Relaxed point defects in Ge2TeSe (Pm)

Each is one defect in a periodic cell, named by the atoms that it adds and removes. Nearby atoms may have rearranged, and its site needn't be the most stable one. Unless it was free, the lattice is the bulk crystal's, which may come from another functional.

Fe in place of one Ge atom (FeGe23Se12Te12, charge -2, atomic moments summing to 2.5 μB), relaxed in HSE06:
48
Lattice="4.7294 -8.0892 -5.8856 4.7294 8.0892 -5.8856 3.3687 0 11.7906" pbc="T T T"
Te 9.016 0.064 -8.724
Ge 8.959 0.062 -5.859
Se 6.424 -2.101 -5.71
Se 6.402 1.952 -5.685
Se 6.406 5.999 -5.704
Fe 6.508 -6.101 -3.332
Ge 6.522 -2.016 -3.133
Ge 6.504 2.061 -3.106
Ge 6.537 6.099 -3.137
Te 4.268 -4.134 -2.835
Te 8.345 -4.13 -2.821
Te 4.185 -0.032 -2.849
Te 8.462 -0.028 -2.849
Te 4.186 4.023 -2.826
Te 8.451 4.032 -2.827
Ge 4.24 -4.012 -0.02
Ge 8.478 -3.966 -0.026
Ge 8.548 0.039 0.009
Ge 4.163 0.087 0.008
Ge 8.474 4.121 0.016
Se 1.68 2.009 0.052
Ge 4.19 4.104 0.074
Se 5.966 -6.115 0.187
Se 5.946 -2.075 0.182
Se 10.258 -2.042 0.178
Se 5.898 1.975 0.204
Se 10.256 1.964 0.213
Se 5.948 6.009 0.248
Ge 6.042 -1.974 2.747
Ge 6.063 -6.031 2.755
Ge 10.363 -1.985 2.756
Ge 6.006 2.041 2.776
Ge 10.357 2.045 2.793
Ge 6.048 6.065 2.831
Te 8.024 -4.037 3.027
Te 3.658 0.018 3.039
Te 8.012 -0.002 3.038
Te 8.002 3.992 3.066
Ge 8.068 -7.976 5.886
Ge 8.103 -4.091 5.859
Ge 8.045 0.021 5.893
Ge 3.77 0.058 5.877
Ge 8.055 4.096 5.929
Se 5.458 -2.065 6.111
Se 5.487 1.973 6.051
Ge 5.595 2.04 8.633
Ge 5.628 -2.031 8.686
Te 3.277 -0.028 8.917
